Relaxed structures from a DFT study of these cases:
- atomic O on the Al/Ir-terminated IrAl(110) surface; 2.0 O atoms/nm²
- subsurface interstitial O under the Al/Ir-terminated IrAl(110) surface; 2.0 O atoms/nm²
- inward diffusion of O at the Al/Ir-terminated IrAl(110) surface; 2.0 O atoms/nm²
- outward diffusion of O at the Al/Ir-terminated IrAl(110) surface; 2.0 O atoms/nm²
- the transition state for diffusion of O into the Al/Ir-terminated IrAl(110) surface; 2.0 O atoms/nm²

They can include metastable forms, forms that only their symmetry keeps from distorting, and reference structures, such as a clean host or a free molecule. Many lattices were held, and may come from another functional. Learned potentials proposed many of the starting structures, and made any amorphous part.

A slab (24 Al, 24 Ir and 1 O atoms), relaxed in rev-vdW-DF2 with the first 16 atoms held:
49
Lattice="7.3646 0 0 -2.4549 6.9434 0 0 0 24.1" pbc="T T F"
Al 3.682 0 5.5
Ir 6.137 0.868 5.5
Al 1.227 1.736 5.5
Ir 3.682 2.604 5.5
Al -1.227 3.472 5.5
Ir 1.227 4.34 5.5
Al 3.682 5.207 5.5
Ir -1.227 6.075 5.5
Al 0 0 7.626
Ir 2.455 0.868 7.626
Al 4.91 1.736 7.626
Ir 0 2.604 7.626
Al 2.455 3.472 7.626
Ir 4.91 4.34 7.626
Al 0 5.207 7.626
Ir 2.455 6.075 7.626
Ir 6.137 0.86 9.746
Al 1.229 1.726 9.75
Ir 3.676 2.595 9.742
Al 6.135 3.471 9.745
Ir 1.222 4.338 9.748
Al 3.679 5.208 9.737
Ir -1.22 6.078 9.749
Al 1.22 6.94 9.751
Ir 4.899 4.364 11.824
Ir 2.456 0.855 11.905
Al 4.921 1.717 11.853
Ir 0.001 2.591 11.85
Al 2.43 3.474 11.865
Al -0.023 5.189 11.92
Ir 2.434 6.062 11.867
Al -2.439 6.925 11.904
Ir 3.75 2.701 13.798
Ir 6.158 0.833 13.907
Ir 1.195 4.247 13.983
Ir -1.247 6.024 14.019
Al 1.216 1.675 14.103
Al 6.142 3.452 14.054
Al 3.63 5.213 14.067
Al 1.212 6.777 14.068
O 3.728 1.225 15.234
Ir -0.129 2.497 16.091
Ir 4.768 4.182 16.051
Ir 2.329 5.817 16.175
Al -0.159 5.047 16.303
Ir 1.981 0.648 16.35
Al 2.316 3.317 16.486
Al 4.612 6.784 16.474
Al 4.878 1.642 16.6

A slab (24 Al, 24 Ir and 1 O atoms), relaxed in rev-vdW-DF2 with the first 16 atoms held:
49
Lattice="7.3646 0 0 -2.4549 6.9434 0 0 0 24.1" pbc="T T F"
Al 3.682 0 5.5
Ir 6.137 0.868 5.5
Al 1.227 1.736 5.5
Ir 3.682 2.604 5.5
Al -1.227 3.472 5.5
Ir 1.227 4.34 5.5
Al 3.682 5.207 5.5
Ir -1.227 6.075 5.5
Al 0 0 7.626
Ir 2.455 0.868 7.626
Al 4.91 1.736 7.626
Ir 0 2.604 7.626
Al 2.455 3.472 7.626
Ir 4.91 4.34 7.626
Al 0 5.207 7.626
Ir 2.455 6.075 7.626
Al 3.683 0 9.736
Al 1.227 1.736 9.736
Ir 3.684 2.606 9.747
Al -1.228 3.471 9.739
Al 3.682 5.207 9.739
Ir 6.137 0.866 9.753
Ir 1.226 4.339 9.753
Ir -1.228 6.075 9.753
Ir 2.461 0.876 11.85
Al 4.913 1.737 11.898
Ir 0 2.603 11.856
Al 2.455 3.474 11.898
Ir 4.911 4.341 11.854
Al -0.005 5.213 11.898
Ir 2.455 6.075 11.857
Al -2.448 6.94 11.898
Ir 3.692 2.617 13.946
Al 3.676 0.002 14.017
Ir 6.146 0.861 13.952
Al 1.231 1.731 14.017
Al -1.224 3.468 14.03
Ir 1.218 4.345 13.952
Al 3.677 5.209 14.03
Ir -1.23 6.072 13.974
Ir 2.523 0.965 15.999
Ir 0.022 2.596 16.019
Ir 4.85 4.255 16.003
Ir 2.439 6.094 16.019
Al 4.936 1.736 16.295
Al 2.446 3.497 16.295
Al 0.013 0.015 16.367
Al 0.01 5.225 16.368
O -1.491 5.704 17.309

A slab (24 Al, 24 Ir and 1 O atoms), relaxed in rev-vdW-DF2 with the first 16 atoms held:
49
Lattice="7.3646 0 0 -2.4549 6.9434 0 0 0 24.1" pbc="T T F"
Al 3.682 0 5.5
Ir 6.137 0.868 5.5
Al 1.227 1.736 5.5
Ir 3.682 2.604 5.5
Al -1.227 3.472 5.5
Ir 1.227 4.34 5.5
Al 3.682 5.207 5.5
Ir -1.227 6.075 5.5
Al 0 0 7.626
Ir 2.455 0.868 7.626
Al 4.91 1.736 7.626
Ir 0 2.604 7.626
Al 2.455 3.472 7.626
Ir 4.91 4.34 7.626
Al 0 5.207 7.626
Ir 2.455 6.075 7.626
Al 3.663 0.009 9.708
Ir 6.171 0.891 9.711
Al 3.704 5.187 9.705
Al 1.208 1.741 9.761
Ir 3.669 2.601 9.752
Al 6.133 3.452 9.774
Ir 1.22 4.334 9.79
Ir -1.229 6.055 9.759
Ir 2.577 6.19 11.652
Ir 2.419 0.848 11.85
Al 4.87 1.74 11.921
Al 2.392 3.418 11.933
Ir 4.828 4.292 11.914
Al -0.132 5.151 11.917
Al -2.431 6.91 11.928
Ir -0.044 2.572 11.957
O 1.29 5.455 13.047
Ir 6.02 0.719 13.967
Ir 3.546 2.476 14.005
Al 1.112 1.488 14.149
Ir -1.387 5.882 14.089
Al 5.974 3.276 14.16
Al 3.577 5.056 14.159
Al 1.094 6.882 14.191
Ir 1.01 3.939 14.365
Ir 2.312 5.869 16.142
Ir 2.302 0.652 16.176
Ir -0.174 2.319 16.236
Ir 4.76 4.126 16.168
Al 4.74 1.528 16.369
Al 4.759 6.711 16.403
Al 2.323 3.243 16.48
Al -0.16 5.001 16.468

A slab (24 Al, 24 Ir and 1 O atoms), relaxed in rev-vdW-DF2 with the first 16 atoms held:
49
Lattice="7.3646 0 0 -2.4549 6.9434 0 0 0 24.1" pbc="T T F"
Al 3.682 0 5.5
Ir 6.137 0.868 5.5
Al 1.227 1.736 5.5
Ir 3.682 2.604 5.5
Al -1.227 3.472 5.5
Ir 1.227 4.34 5.5
Al 3.682 5.207 5.5
Ir -1.227 6.075 5.5
Al 0 0 7.626
Ir 2.455 0.868 7.626
Al 4.91 1.736 7.626
Ir 0 2.604 7.626
Al 2.455 3.472 7.626
Ir 4.91 4.34 7.626
Al 0 5.207 7.626
Ir 2.455 6.075 7.626
Ir 6.125 0.866 9.741
Ir 3.676 2.613 9.737
Al 6.126 3.475 9.744
Ir 1.239 4.337 9.737
Ir -1.225 6.064 9.741
Al 1.235 6.934 9.744
Al 1.224 1.731 9.762
Al 3.677 5.201 9.766
Ir 2.487 0.813 11.834
Ir -0.062 2.615 11.834
Al 4.9 6.93 11.828
Al 4.861 1.746 11.887
Al 2.433 3.441 11.912
Ir 4.905 4.345 11.9
Al 0.025 5.165 11.887
Ir 2.462 6.073 11.9
O 0.235 0.332 13.6
Ir 3.578 2.581 13.99
Ir 1.24 4.234 13.99
Ir 5.771 0.979 14.072
Al 1.237 1.75 14.126
Al 6.108 3.389 14.111
Al 3.633 5.138 14.085
Ir -1.001 5.767 14.071
Al 1.159 6.889 14.111
Ir 2.356 0.746 16.127
Ir -0.083 2.471 16.127
Ir 4.844 4.288 16.109
Ir 2.428 5.995 16.109
Al 2.394 3.386 16.29
Al 4.783 1.681 16.356
Al -0.01 5.071 16.357
Al 4.847 6.855 16.512

A slab (24 Al, 24 Ir and 1 O atoms), relaxed in rev-vdW-DF2 with the first 16 atoms held:
49
Lattice="7.3646 0 0 -2.4549 6.9434 0 0 0 24.1" pbc="T T F"
Al 3.682 0 5.5
Ir 6.137 0.868 5.5
Al 1.227 1.736 5.5
Ir 3.682 2.604 5.5
Al -1.227 3.472 5.5
Ir 1.227 4.34 5.5
Al 3.682 5.207 5.5
Ir -1.227 6.075 5.5
Al 0 0 7.626
Ir 2.455 0.868 7.626
Al 4.91 1.736 7.626
Ir 0 2.604 7.626
Al 2.455 3.472 7.626
Ir 4.91 4.34 7.626
Al 0 5.207 7.626
Ir 2.455 6.075 7.626
Al 3.664 0.015 9.714
Ir 6.166 0.907 9.707
Ir 1.23 4.342 9.736
Al 3.704 5.195 9.713
Al 1.21 1.737 9.779
Ir 3.664 2.598 9.77
Al -1.22 3.455 9.779
Ir -1.226 6.056 9.769
Ir 2.578 6.248 11.673
Ir 2.451 0.79 11.913
Al 4.868 1.751 11.944
Al 2.414 3.357 11.916
Ir 4.839 4.309 11.913
Al -0.094 5.13 11.916
Al -2.424 6.908 11.944
Ir -0.064 2.511 11.973
O 1.562 4.811 12.672
Ir 6.035 0.721 14.006
Ir 3.545 2.501 14.047
Ir -1.275 5.91 14.047
Al 1.115 1.534 14.174
Al 5.988 3.296 14.174
Al 3.633 5.081 14.164
Al 1.129 6.851 14.163
Ir 1.002 4.017 14.445
Ir 2.345 5.915 16.143
Ir 2.341 0.697 16.171
Ir 4.793 4.171 16.172
Ir -0.181 2.343 16.264
Al 4.757 1.562 16.398
Al 4.801 6.738 16.398
Al 2.348 3.279 16.506
Al -0.141 5.039 16.507

A slab (24 Al, 24 Ir and 1 O atoms), relaxed in rev-vdW-DF2 with the first 16 atoms held:
49
Lattice="7.3646 0 0 -2.4549 6.9434 0 0 0 24.1" pbc="T T F"
Al 3.682 0 5.5
Ir 6.137 0.868 5.5
Al 1.227 1.736 5.5
Ir 3.682 2.604 5.5
Al -1.227 3.472 5.5
Ir 1.227 4.34 5.5
Al 3.682 5.207 5.5
Ir -1.227 6.075 5.5
Al 0 0 7.626
Ir 2.455 0.868 7.626
Al 4.91 1.736 7.626
Ir 0 2.604 7.626
Al 2.455 3.472 7.626
Ir 4.91 4.34 7.626
Al 0 5.207 7.626
Ir 2.455 6.075 7.626
Al 1.206 1.744 9.699
Ir 3.703 2.633 9.703
Al 1.243 6.926 9.699
Ir 6.137 0.847 9.764
Al 6.125 3.462 9.773
Ir 1.208 4.332 9.765
Al 3.678 5.193 9.773
Ir -1.241 6.056 9.781
Ir 2.544 0.993 11.627
Al 4.942 1.715 11.92
Ir 0.007 2.529 11.898
Al 2.425 3.495 11.92
Ir 4.896 4.319 11.924
Al -0.04 5.149 11.939
Ir 2.383 6.057 11.898
Al 4.869 6.886 11.939
O 2.025 0.259 13.438
Ir 6.084 0.717 14.027
Ir 3.638 2.54 13.959
Ir 1.104 4.238 14.027
Al 1.143 1.678 14.24
Al 6.056 3.265 14.158
Al 3.515 5.061 14.158
Al 1.202 6.844 14.24
Ir -1.478 5.72 14.318
Ir -0.121 2.451 16.193
Ir 4.758 4.123 16.231
Ir 2.353 5.909 16.193
Ir 2.353 0.723 16.277
Al 4.802 1.554 16.405
Al 2.321 3.309 16.405
Al -0.1 5.04 16.481
Al 4.786 6.793 16.481

A slab (24 Al, 24 Ir and 1 O atoms), relaxed in rev-vdW-DF2 with the first 16 atoms held:
49
Lattice="7.3646 0 0 -2.4549 6.9434 0 0 0 24.1" pbc="T T F"
Al 3.682 0 5.5
Ir 6.137 0.868 5.5
Al 1.227 1.736 5.5
Ir 3.682 2.604 5.5
Al -1.227 3.472 5.5
Ir 1.227 4.34 5.5
Al 3.682 5.207 5.5
Ir -1.227 6.075 5.5
Al 0 0 7.626
Ir 2.455 0.868 7.626
Al 4.91 1.736 7.626
Ir 0 2.604 7.626
Al 2.455 3.472 7.626
Ir 4.91 4.34 7.626
Al 0 5.207 7.626
Ir 2.455 6.075 7.626
Ir 6.129 0.871 9.74
Al 1.235 1.736 9.747
Ir 3.689 2.597 9.74
Al -1.222 3.479 9.748
Ir 1.232 4.345 9.747
Al 3.68 5.215 9.748
Ir -1.224 6.081 9.747
Al 1.226 6.941 9.757
Al 7.329 0.031 11.848
Ir 0.012 2.616 11.84
Al 2.497 3.449 11.848
Ir 4.918 4.354 11.84
Ir 2.46 0.849 11.889
Al 4.921 1.751 11.889
Al 0.004 5.212 11.931
Ir 2.435 6.074 11.889
Ir 6.149 0.944 13.949
Ir 3.752 2.639 13.949
Ir 1.437 4.167 13.938
Ir -1.459 6.215 13.939
Al -1.204 3.503 14.045
Al 1.291 1.731 14.091
Al 3.658 5.265 14.09
Al 3.794 0.157 14.156
O 0.353 5.707 14.745
Ir 0.082 2.749 16.064
Ir 5.022 4.464 16.063
Ir 2.535 1.127 16.2
Ir 2.674 6.235 16.199
Al 5.009 1.875 16.261
Al 0.134 0.145 16.398
Al 2.548 3.646 16.397
Al 0.102 5.353 16.555

A slab (24 Al, 24 Ir and 1 O atoms), relaxed in rev-vdW-DF2 with the first 16 atoms held:
49
Lattice="7.3646 0 0 -2.4549 6.9434 0 0 0 24.1" pbc="T T F"
Al 3.682 0 5.5
Ir 6.137 0.868 5.5
Al 1.227 1.736 5.5
Ir 3.682 2.604 5.5
Al -1.227 3.472 5.5
Ir 1.227 4.34 5.5
Al 3.682 5.207 5.5
Ir -1.227 6.075 5.5
Al 0 0 7.626
Ir 2.455 0.868 7.626
Al 4.91 1.736 7.626
Ir 0 2.604 7.626
Al 2.455 3.472 7.626
Ir 4.91 4.34 7.626
Al 0 5.207 7.626
Ir 2.455 6.075 7.626
Al 3.682 0 9.731
Al 1.225 1.737 9.735
Al -1.227 3.472 9.739
Al 3.684 5.206 9.735
Ir 6.137 0.867 9.753
Ir 3.682 2.603 9.753
Ir 1.226 4.338 9.756
Ir -1.228 6.074 9.756
Ir 2.457 0.868 11.85
Al 4.914 1.742 11.896
Ir 0 2.604 11.867
Al 2.446 3.481 11.898
Ir 4.91 4.34 11.867
Al 0 5.208 11.901
Ir 2.455 6.077 11.85
Al -2.443 6.938 11.898
Ir 6.157 0.856 13.949
Ir 3.664 2.619 13.949
Al 3.693 0.015 14.002
Al 1.249 1.728 14.02
Al 6.133 3.466 14.042
Ir 1.219 4.366 13.986
Al 3.667 5.225 14.02
Ir -1.2 6.076 13.985
Ir 0.069 2.564 16.024
Ir 4.849 4.392 16.024
Ir 2.586 0.93 16.055
Ir 2.469 6.22 16.054
Al 4.993 1.852 16.23
Al 0.02 0.012 16.278
Al 2.46 3.494 16.278
Al -0.139 5.011 16.386
O 0.728 6.236 17.324

A slab (24 Al, 24 Ir and 1 O atoms), relaxed in rev-vdW-DF2 with the first 16 atoms held:
49
Lattice="7.3646 0 0 -2.4549 6.9434 0 0 0 24.1" pbc="T T F"
Al 3.682 0 5.5
Ir 6.137 0.868 5.5
Al 1.227 1.736 5.5
Ir 3.682 2.604 5.5
Al -1.227 3.472 5.5
Ir 1.227 4.34 5.5
Al 3.682 5.207 5.5
Ir -1.227 6.075 5.5
Al 0 0 7.626
Ir 2.455 0.868 7.626
Al 4.91 1.736 7.626
Ir 0 2.604 7.626
Al 2.455 3.472 7.626
Ir 4.91 4.34 7.626
Al 0 5.207 7.626
Ir 2.455 6.075 7.626
Ir 6.13 0.876 9.737
Al 1.215 1.738 9.745
Ir 3.693 2.6 9.737
Ir 1.229 4.325 9.741
Al 3.689 5.196 9.745
Ir -1.241 6.071 9.741
Al 6.131 3.463 9.768
Al 1.224 6.938 9.761
Ir 2.393 0.875 11.832
Al -0.011 5.189 11.827
Ir 2.484 6.019 11.832
Al 7.316 0.005 11.888
Al 4.887 1.701 11.913
Ir -0.006 2.604 11.901
Al 2.478 3.426 11.889
Ir 4.915 4.333 11.901
O 0.23 5.532 13.599
Ir 6.027 0.832 13.991
Ir 3.687 2.486 13.991
Al 3.687 0.003 14.128
Al 1.195 1.638 14.112
Al 6.08 3.388 14.087
Ir 1.444 4.018 14.076
Al 3.604 5.14 14.112
Ir -1.602 6.171 14.077
Ir 2.362 0.715 16.129
Ir -0.076 2.529 16.111
Ir 4.869 4.239 16.11
Ir 2.346 5.933 16.128
Al 4.84 1.631 16.297
Al 2.433 3.315 16.36
Al 4.775 6.867 16.362
Al -0.075 5.098 16.506
